Relaxed surfaces of PbPt7Ba16O24 (Amm2)

Miller indices refer to the conventional cell with roughly a = 13.4 Å, b = 16.6 Å, c = 7.8 Å. A slab's termination, or an adsorbate's site, needn't be the most stable one. Unless it was free, the lattice is the bulk crystal's, which may come from another functional.

A (100) slab (16 Ba, 24 O, 1 Pb and 7 Pt atoms), relaxed in r2SCAN with the first 16 atoms held:
48
Lattice="7.8155 0 0 3.9078 8.2384 0 0 0 26.7133" pbc="T T F"
Ba 0.044 0 11.903
Ba 3.935 0 11.938
Ba 3.769 4.127 11.9
Ba 7.677 4.111 11.9
O 1.909 2.067 12.043
O 5.794 2.074 12.036
O 5.817 6.171 12.043
O 9.702 6.165 12.036
O 0.147 0 14.507
O 3.859 0 14.583
Ba 5.777 2.201 14.644
O 3.845 4.095 14.578
O 7.753 4.144 14.578
Ba 9.685 6.037 14.644
Ba 1.92 2.036 14.723
Ba 5.828 6.203 14.723
O 1.898 2.055 7.91
O 5.808 2.06 7.908
O 5.806 6.184 7.91
O 9.716 6.179 7.908
Ba 0.08 0 8.003
Ba 3.989 0 7.997
Ba 3.7 4.12 7.986
Ba 7.608 4.118 7.986
O 2.203 0 9.896
O 6.076 0 9.869
O 5.508 4.121 9.863
O 9.415 4.117 9.863
Pt 1.903 2.06 9.963
Pt 5.798 2.063 9.96
Pt 5.81 6.178 9.963
Pt 9.706 6.176 9.96
Pt 3.828 0 16.671
Pb 7.168 0 16.701
O 7.816 2.197 16.691
Pt 3.84 4.06 16.664
Pt 7.748 4.178 16.664
O 3.909 6.042 16.691
O 4.074 2.016 16.757
O 7.981 6.222 16.757
Ba 1.929 1.995 18.59
Ba 5.836 6.244 18.59
O 3.866 0 18.731
Ba 5.76 2.269 18.723
O 3.849 4.09 18.732
O 7.756 4.148 18.732
Ba 9.668 5.97 18.723
O 0.238 0 18.756

A (010) slab (32 Ba, 48 O, 2 Pb and 14 Pt atoms), relaxed in r2SCAN with the first 36 atoms held:
96
Lattice="7.8155 0 0 0 13.3774 0 0 0 32.2923" pbc="T T F"
O 0.131 0 14.045
Ba 5.828 1.937 14.062
O 1.887 4.624 14.101
O 5.817 4.617 14.094
Pt 1.885 6.689 14.088
Pt 5.818 6.689 14.086
O 1.887 8.753 14.101
O 5.817 8.76 14.094
Ba 5.828 11.441 14.062
O 3.912 0 14.214
Ba 1.869 2.016 14.228
Ba 1.869 11.361 14.228
Pt 7.745 0 16.095
O 7.753 2.082 16.122
Ba 3.769 4.76 16.138
O 1.662 6.689 16.149
O 5.569 6.689 16.144
Ba 3.769 8.617 16.138
O 7.753 11.296 16.122
Pt 3.837 0 16.197
O 3.845 2.082 16.171
Ba 7.677 4.76 16.154
Ba 7.677 8.617 16.154
O 3.845 11.296 16.171
O 0.005 0 18.078
Ba 5.777 2.016 18.064
Ba 5.777 11.361 18.064
O 4.039 0 18.248
Ba 1.92 1.937 18.23
O 1.909 4.617 18.198
O 5.794 4.624 18.191
Pt 1.91 6.689 18.207
Pt 5.792 6.689 18.204
O 1.909 8.76 18.198
O 5.794 8.753 18.191
Ba 1.92 11.441 18.23
Pt 7.681 0.469 7.253
O 7.575 12.071 7.651
O 7.609 2.229 7.871
Ba 7.505 4.895 7.943
O 5.688 6.552 8.038
Ba 4.012 8.224 7.971
Ba 1.586 11.48 9.498
Pt 1.842 6.702 9.595
Ba 1.716 2.026 9.742
O 1.64 4.729 9.72
O 2.057 8.693 9.685
O 3.715 13.282 9.654
O 5.581 8.721 9.947
Ba 5.759 11.477 9.933
O 7.7 0.038 10.035
Ba 5.754 1.914 9.961
Pt 5.787 6.648 10.005
O 5.984 4.597 10.066
Ba 0.028 8.604 11.822
O 3.986 2.171 11.895
Ba 3.876 4.811 11.891
O 7.789 11.298 11.861
Pb 3.234 13.319 11.853
O 7.769 2.069 11.956
Ba 0.01 4.772 12.024
Ba 3.871 8.609 12.007
O 4.153 11.234 11.973
Pt 7.747 13.374 11.99
O 6.005 6.745 12.08
O 1.935 6.698 12.15
O 5.843 6.698 20.142
O 2.097 6.745 20.212
O 3.861 2.069 20.336
Ba 3.918 4.772 20.269
Ba 7.779 8.609 20.286
O 0.245 11.234 20.319
Pt 3.839 13.374 20.302
O 0.078 2.171 20.397
Ba 7.784 4.811 20.401
O 3.882 11.298 20.431
Pb 7.142 13.319 20.439
Ba 3.936 8.604 20.47
O 2.076 4.597 22.227
O 3.792 0.038 22.258
Ba 1.847 1.914 22.331
Pt 1.88 6.648 22.288
O 1.674 8.721 22.345
Ba 1.851 11.477 22.36
Ba 5.623 2.026 22.551
O 5.548 4.729 22.572
O 5.965 8.693 22.608
O 7.623 13.282 22.638
Pt 5.75 6.702 22.697
Ba 5.494 11.48 22.794
Ba 3.598 4.895 24.35
O 1.78 6.552 24.254
Ba 0.105 8.224 24.321
O 3.702 2.229 24.421
O 3.667 12.071 24.641
Pt 3.773 0.469 25.04

A (011) slab (32 Ba, 48 O, 2 Pb and 14 Pt atoms), relaxed in r2SCAN with the first 35 atoms held:
96
Lattice="9.1182 0 0 0 13.3774 0 0 0 29.6036" pbc="T T F"
Ba 4.654 2.016 12.755
O 4.761 4.624 12.826
Pt 4.774 6.689 12.829
O 4.761 8.753 12.826
Ba 4.654 11.361 12.755
O 0.092 0 12.993
Pt 2.031 0 13.69
O 2.052 2.082 13.708
Ba 2.113 4.76 13.654
Ba 2.113 8.617 13.654
O 2.052 11.296 13.708
O 6.539 6.689 13.916
O 3.79 0 14.607
Ba 8.631 2.016 14.642
O 8.509 4.624 14.603
Pt 8.498 6.689 14.596
O 8.509 8.753 14.603
Ba 8.631 11.361 14.642
Pb 6.043 0 14.961
O 1.337 6.689 15.278
Ba 5.75 4.757 15.58
Ba 5.75 8.62 15.58
O 5.706 2.153 15.673
O 5.706 11.224 15.673
Ba 3.107 1.937 16.403
O 3.083 4.617 16.379
Pt 3.09 6.689 16.384
O 3.083 8.76 16.379
Ba 3.107 11.441 16.403
O 7.743 0 16.482
Ba 0.425 4.76 17.178
Ba 0.425 8.617 17.178
Pt 0.449 0 17.264
O 0.421 2.082 17.26
O 0.421 11.296 17.26
Pb 0.583 0 7.808
O 8.771 1.932 8.644
Ba 8.879 4.538 8.612
Ba 8.879 8.84 8.612
O 8.771 11.445 8.644
O 4.607 6.689 8.767
O 6.523 4.59 9.45
Pt 6.48 6.689 9.354
O 6.523 8.787 9.45
O 1.878 0 9.548
Ba 6.345 1.955 9.478
Ba 6.345 11.422 9.478
Pt 3.745 0 10.212
Ba 3.825 4.751 10.157
Ba 3.825 8.626 10.157
O 3.753 2.08 10.283
O 8.332 6.689 10.348
O 3.753 11.298 10.283
O 1.076 4.618 10.855
Pt 1.137 6.689 10.858
O 1.076 8.76 10.855
Ba 1.048 1.92 11.041
Ba 1.048 11.457 11.041
O 5.578 0 11.188
Pt 7.47 0 11.945
O 7.434 2.088 11.94
O 7.434 11.289 11.94
O 2.916 6.689 11.963
Ba 7.437 4.774 12.076
Ba 7.437 8.603 12.076
O 4.767 6.689 17.522
O 2.408 0 18.06
Ba 6.785 1.954 18.144
O 6.8 4.614 18.122
Pt 6.749 6.689 18.079
O 6.8 8.763 18.122
Ba 6.785 11.424 18.144
O 8.615 6.689 18.771
Ba 4.03 4.778 19.213
Ba 4.03 8.6 19.213
Pt 4.104 0 19.299
O 4.138 2.066 19.348
O 4.138 11.311 19.348
O 1.332 4.636 19.696
O 1.332 8.741 19.696
Ba 1.346 1.949 19.83
Pt 1.347 6.689 19.771
Ba 1.346 11.428 19.83
O 5.641 0 20.58
Ba 7.968 4.744 20.618
O 3.057 6.689 20.577
Ba 7.968 8.633 20.618
Pt 7.727 0 20.727
O 7.697 2.088 20.68
O 7.697 11.289 20.68
O 0.524 0 21.12
O 5.535 4.734 21.527
O 5.535 8.643 21.527
Pt 5.576 6.689 21.59
Ba 5.388 2.241 21.728
Ba 5.388 11.137 21.728

A (021) slab (64 Ba, 96 O, 4 Pb and 28 Pt atoms), relaxed in r2SCAN with the first 88 atoms held:
192
Lattice="13.3774 0 0 0 22.7116 0 0 0 27.1367" pbc="T T F"
Pb 0 16.891 11.898
Ba 2.016 8.86 12.204
Ba 11.361 8.86 12.204
Pt 0 0.213 12.347
O 2.082 0.238 12.334
Ba 4.76 0.209 12.257
Ba 8.617 0.209 12.257
O 11.296 0.238 12.334
Ba 1.937 3.132 12.322
O 4.617 3.101 12.335
Pt 6.689 3.108 12.331
O 8.76 3.101 12.335
Ba 11.441 3.132 12.322
Pt 0 5.913 12.295
O 2.077 5.943 12.327
O 11.3 5.943 12.327
O 4.624 8.78 12.304
Pt 6.689 8.769 12.312
O 8.753 8.78 12.304
Pt 0 11.643 12.277
O 2.082 11.629 12.301
Ba 4.76 11.554 12.268
Ba 8.617 11.554 12.268
O 11.296 11.629 12.301
O 4.624 14.437 12.324
Pt 6.689 14.445 12.314
O 8.753 14.437 12.324
O 4.617 20.146 12.325
Pt 6.689 20.141 12.332
O 8.76 20.146 12.325
Ba 4.722 5.996 12.383
Ba 8.655 5.996 12.383
Ba 2.016 14.333 12.399
Ba 11.361 14.333 12.399
Ba 4.757 17.363 12.395
Ba 8.62 17.363 12.395
Ba 1.937 20.131 12.355
Ba 11.441 20.131 12.355
O 2.153 17.434 12.47
O 11.224 17.434 12.47
O 6.689 1.444 13.567
O 6.689 12.796 13.57
O 0 10.256 13.696
O 0 4.603 13.847
O 6.689 7.429 13.894
O 0 15.749 13.872
O 6.689 18.827 13.938
O 0 21.576 13.904
Pb 0 8.225 14.733
Ba 2.016 0.194 15.039
Ba 11.361 0.194 15.039
O 4.624 0.114 15.139
Pt 6.689 0.103 15.147
O 8.753 0.114 15.139
Ba 4.76 2.888 15.103
Ba 8.617 2.888 15.103
Pt 0 2.977 15.112
O 2.082 2.963 15.136
O 11.296 2.963 15.136
Pt 6.689 5.778 15.149
Ba 4.76 14.255 15.092
Ba 8.617 14.255 15.092
Pt 0 19.958 15.13
Ba 2.016 5.666 15.234
Ba 11.361 5.666 15.234
O 4.624 5.771 15.159
O 8.753 5.771 15.159
Ba 4.757 8.697 15.23
Ba 8.62 8.697 15.23
Ba 1.937 11.465 15.19
O 4.617 11.48 15.16
Pt 6.689 11.474 15.167
O 8.76 11.48 15.16
Ba 11.441 11.465 15.19
Pt 0 14.259 15.182
O 2.082 14.283 15.169
O 11.296 14.283 15.169
O 4.617 17.147 15.17
O 8.76 17.147 15.17
Ba 1.937 17.177 15.157
Pt 6.689 17.154 15.166
Ba 11.441 17.177 15.157
O 2.077 19.988 15.162
Ba 4.722 20.041 15.218
Ba 8.655 20.041 15.218
O 11.3 19.988 15.162
O 2.153 8.767 15.305
O 11.224 8.767 15.305
O 0 5.285 8.242
O 6.689 7.645 8.44
O 6.689 2.017 8.522
O 0 10.581 8.489
O 0 21.972 8.477
Pb 0 3.224 8.559
O 6.689 13.423 8.569
O 0 16.381 8.557
Ba 2.046 17.57 9.249
Ba 11.331 17.57 9.249
Pt 6.689 17.765 9.313
Ba 1.977 6.124 9.449
Ba 11.401 6.124 9.449
Ba 4.727 8.92 9.381
Ba 8.65 8.92 9.381
Ba 1.977 11.836 9.424
Ba 11.401 11.836 9.424
Ba 4.724 3.319 9.509
Ba 8.653 3.319 9.509
O 4.736 17.687 9.452
O 8.641 17.687 9.452
Pt 0 20.391 9.549
Ba 4.662 20.369 9.466
Ba 8.715 20.369 9.466
Ba 1.951 0.483 9.551
Pt 6.689 0.458 9.601
Ba 11.426 0.483 9.551
Pt 6.689 6.171 9.647
Pt 0 9.052 9.627
Pt 6.689 11.833 9.629
Ba 4.767 14.696 9.559
Ba 8.61 14.696 9.559
O 2.049 20.34 9.62
O 11.328 20.34 9.62
O 4.658 0.421 9.652
O 8.72 0.421 9.652
O 2.103 3.384 9.668
O 11.274 3.384 9.668
O 4.676 6.152 9.696
O 8.702 6.152 9.696
O 2.036 9.045 9.654
O 11.341 9.045 9.654
O 4.66 11.812 9.657
O 8.718 11.812 9.657
Pt 0 14.822 9.741
O 2.061 14.793 9.746
O 11.317 14.793 9.746
O 6.689 10.05 10.743
O 6.689 21.396 10.741
O 0 13.025 10.778
O 0 7.347 10.87
O 0 18.89 10.886
O 0 1.652 11.022
O 6.689 4.596 11
O 6.689 15.911 11.051
O 6.689 4.328 16.448
O 6.689 15.663 16.414
O 0 18.57 16.51
O 0 1.58 16.594
O 6.689 21.458 16.559
O 0 6.904 16.672
O 6.689 10.194 16.748
O 0 12.992 16.718
Ba 2.153 2.889 17.846
Ba 11.224 2.889 17.846
O 1.898 22.152 17.844
O 11.479 22.152 17.844
O 4.636 2.452 17.888
O 8.741 2.452 17.888
O 4.627 8.404 17.855
Pt 6.689 8.404 17.884
O 8.751 8.404 17.855
Pt 0 11.018 17.867
O 2.076 11.093 17.88
O 11.301 11.093 17.88
Ba 4.768 16.757 17.9
Ba 8.61 16.757 17.9
Ba 2.033 19.538 17.877
O 4.675 19.455 17.933
O 8.702 19.455 17.933
Ba 11.344 19.538 17.877
Ba 4.748 22.513 17.923
Ba 8.63 22.513 17.923
Pt 6.689 2.339 17.965
O 2.063 5.455 17.997
O 11.314 5.455 17.997
Ba 4.829 5.572 17.966
Ba 8.548 5.572 17.966
Ba 2.049 8.442 17.951
Ba 11.328 8.442 17.951
Ba 4.683 11.254 18.016
Ba 8.694 11.254 18.016
O 4.688 13.906 17.952
O 8.689 13.906 17.952
Ba 1.995 14.031 17.985
Ba 11.383 14.031 17.985
O 2.013 16.683 17.967
O 11.365 16.683 17.967
Pt 0 5.512 18.057
Pt 6.689 13.82 18.12
Pt 0 16.601 18.125
Pt 6.689 19.364 18.068
Pb 0 0.29 18.49
O 6.689 6.817 18.997

A (021) slab (64 Ba, 96 O, 4 Pb and 28 Pt atoms), relaxed in r2SCAN with the first 88 atoms held:
192
Lattice="13.3774 0 0 0 22.7116 0 0 0 27.1367" pbc="T T F"
Pb 0 16.891 11.898
Ba 2.016 8.86 12.204
Ba 11.361 8.86 12.204
Pt 0 0.213 12.347
O 2.082 0.238 12.334
Ba 4.76 0.209 12.257
Ba 8.617 0.209 12.257
O 11.296 0.238 12.334
Ba 1.937 3.132 12.322
O 4.617 3.101 12.335
Pt 6.689 3.108 12.331
O 8.76 3.101 12.335
Ba 11.441 3.132 12.322
Pt 0 5.913 12.295
O 2.077 5.943 12.327
O 11.3 5.943 12.327
O 4.624 8.78 12.304
Pt 6.689 8.769 12.312
O 8.753 8.78 12.304
Pt 0 11.643 12.277
O 2.082 11.629 12.301
Ba 4.76 11.554 12.268
Ba 8.617 11.554 12.268
O 11.296 11.629 12.301
O 4.624 14.437 12.324
Pt 6.689 14.445 12.314
O 8.753 14.437 12.324
O 4.617 20.146 12.325
Pt 6.689 20.141 12.332
O 8.76 20.146 12.325
Ba 4.722 5.996 12.383
Ba 8.655 5.996 12.383
Ba 2.016 14.333 12.399
Ba 11.361 14.333 12.399
Ba 4.757 17.363 12.395
Ba 8.62 17.363 12.395
Ba 1.937 20.131 12.355
Ba 11.441 20.131 12.355
O 2.153 17.434 12.47
O 11.224 17.434 12.47
O 6.689 1.444 13.567
O 6.689 12.796 13.57
O 0 10.256 13.696
O 0 4.603 13.847
O 6.689 7.429 13.894
O 0 15.749 13.872
O 6.689 18.827 13.938
O 0 21.576 13.904
Pb 0 8.225 14.733
Ba 2.016 0.194 15.039
Ba 11.361 0.194 15.039
O 4.624 0.114 15.139
Pt 6.689 0.103 15.147
O 8.753 0.114 15.139
Ba 4.76 2.888 15.103
Ba 8.617 2.888 15.103
Pt 0 2.977 15.112
O 2.082 2.963 15.136
O 11.296 2.963 15.136
Pt 6.689 5.778 15.149
Ba 4.76 14.255 15.092
Ba 8.617 14.255 15.092
Pt 0 19.958 15.13
Ba 2.016 5.666 15.234
Ba 11.361 5.666 15.234
O 4.624 5.771 15.159
O 8.753 5.771 15.159
Ba 4.757 8.697 15.23
Ba 8.62 8.697 15.23
Ba 1.937 11.465 15.19
O 4.617 11.48 15.16
Pt 6.689 11.474 15.167
O 8.76 11.48 15.16
Ba 11.441 11.465 15.19
Pt 0 14.259 15.182
O 2.082 14.283 15.169
O 11.296 14.283 15.169
O 4.617 17.147 15.17
O 8.76 17.147 15.17
Ba 1.937 17.177 15.157
Pt 6.689 17.154 15.166
Ba 11.441 17.177 15.157
O 2.077 19.988 15.162
Ba 4.722 20.041 15.218
Ba 8.655 20.041 15.218
O 11.3 19.988 15.162
O 2.153 8.767 15.305
O 11.224 8.767 15.305
O 0 5.282 8.248
O 6.689 7.633 8.445
O 6.689 2.017 8.523
O 0 10.569 8.483
O 0 16.367 8.545
O 0 21.984 8.459
Pb 0 3.221 8.559
O 6.689 13.419 8.569
Ba 2.035 17.565 9.257
Ba 11.342 17.565 9.257
Pt 6.689 17.768 9.311
Ba 4.721 8.916 9.385
Ba 8.656 8.916 9.385
Ba 1.979 11.834 9.415
Ba 11.398 11.834 9.415
O 4.739 17.691 9.444
O 8.638 17.691 9.444
Ba 1.954 0.484 9.547
Ba 11.423 0.484 9.547
Ba 4.718 3.315 9.505
Ba 8.66 3.315 9.505
Ba 1.978 6.123 9.453
Ba 11.399 6.123 9.453
Pt 0 20.41 9.543
Ba 4.657 20.375 9.464
Ba 8.72 20.375 9.464
O 4.654 0.42 9.649
O 8.723 0.42 9.649
Pt 6.689 0.457 9.601
Pt 6.689 6.163 9.65
Pt 0 9.043 9.622
Pt 6.689 11.828 9.626
Ba 4.765 14.692 9.559
Ba 8.613 14.692 9.559
O 2.048 20.352 9.617
O 11.33 20.352 9.617
O 2.103 3.38 9.667
O 11.274 3.38 9.667
O 4.671 6.149 9.7
O 8.707 6.149 9.7
O 2.041 9.038 9.651
O 11.337 9.038 9.651
O 4.658 11.808 9.654
O 8.719 11.808 9.654
Pt 0 14.8 9.717
O 2.06 14.781 9.738
O 11.317 14.781 9.738
O 6.689 10.052 10.746
O 6.689 21.399 10.745
O 0 13.012 10.766
O 0 7.36 10.885
O 0 18.903 10.863
O 0 1.65 11.021
O 6.689 4.597 11.003
O 6.689 15.908 11.047
O 6.689 4.322 16.442
O 6.689 15.664 16.419
O 0 18.574 16.517
O 0 1.571 16.588
O 0 12.918 16.626
O 6.689 21.464 16.566
O 0 6.919 16.665
O 6.689 10.19 16.753
O 1.902 22.135 17.843
O 11.475 22.135 17.843
O 4.649 2.44 17.888
O 8.728 2.44 17.888
Ba 2.138 2.889 17.856
Ba 11.239 2.889 17.856
O 4.629 8.39 17.856
Pt 6.689 8.395 17.888
O 8.748 8.39 17.856
O 4.686 13.868 17.939
O 8.691 13.868 17.939
Ba 1.962 13.997 17.942
Ba 11.416 13.997 17.942
Ba 4.762 16.735 17.9
Ba 8.616 16.735 17.9
O 4.677 19.435 17.931
O 8.7 19.435 17.931
Ba 2.036 19.531 17.875
Ba 11.342 19.531 17.875
Ba 4.742 22.506 17.924
Ba 8.636 22.506 17.924
Pt 6.689 2.334 17.985
O 2.073 5.428 17.974
O 11.304 5.428 17.974
Pt 0 5.456 18.037
Ba 4.83 5.561 17.961
Ba 8.548 5.561 17.961
Ba 2.033 8.359 17.97
Ba 11.344 8.359 17.97
Pt 0 10.893 18.027
O 2.014 11.013 17.952
O 11.364 11.013 17.952
Ba 4.678 11.217 18.026
Ba 8.699 11.217 18.026
O 2.007 16.653 17.962
O 11.371 16.653 17.962
Pt 6.689 13.78 18.104
Pt 0 16.573 18.12
Pt 6.689 19.345 18.065
Pb 0 0.276 18.483
O 6.689 6.808 18.997
